Relaxed structures: Pnma TiSi(001) on P63/mmc Re(0001)

2 cells of TiSi(001) on 7 of Re(0001), with [1-10] along [5-4-10]; the film is strained by +0.3% and −3.0% in the plane and +0.5% along its normal. The learned potential PET-MAD placed the film on the substrate, for up to three pairs of terminations. DFT then relaxed up to 6 Å on each side of the interface, with the rest of the substrate held and the rest of the film rigid, and the same atoms of each slab alone.

The strained slab of Pnma TiSi(001) alone (20 Si and 20 Ti atoms), relaxed in r2SCAN+rVV10:
40
Lattice="-1.3755 7.1473 0 -5.502 -4.7649 0 0 0 25.6" pbc="T T F"
Si -3.82 -0.53 7.199
Si -1.069 1.852 7.199
Ti -4.104 -2.98 7.3
Ti -1.353 -0.598 7.3
Si -5.832 1.796 8.166
Si -3.081 4.178 8.166
Ti -6.015 -0.774 8.431
Ti -3.264 1.608 8.431
Ti -3.229 -1.204 9.699
Ti -0.478 1.178 9.699
Si -4.814 3.403 9.72
Si -2.063 5.785 9.72
Si -5.508 -1.353 10.844
Si -2.757 1.029 10.843
Ti -5.297 1.184 10.864
Ti -2.546 3.567 10.864
Ti -3.969 -3.133 12.175
Ti -1.218 -0.75 12.175
Si -3.759 -0.595 12.263
Si -1.008 1.788 12.263
Si -5.823 1.788 13.336
Si -3.072 4.171 13.336
Ti -6.039 -0.737 13.406
Ti -3.288 1.645 13.406
Ti -3.227 -1.209 14.698
Ti -0.476 1.174 14.698
Si -4.821 3.411 14.745
Si -2.07 5.794 14.745
Si -5.498 -1.365 15.838
Si -2.747 1.017 15.838
Ti -5.287 1.167 15.875
Ti -2.536 3.55 15.875
Ti -3.961 -3.141 17.163
Ti -1.21 -0.759 17.163
Si -3.746 -0.608 17.39
Si -0.995 1.774 17.39
Ti -6.155 -0.606 18.247
Ti -3.404 1.777 18.247
Si -5.873 1.847 18.345
Si -3.122 4.229 18.345
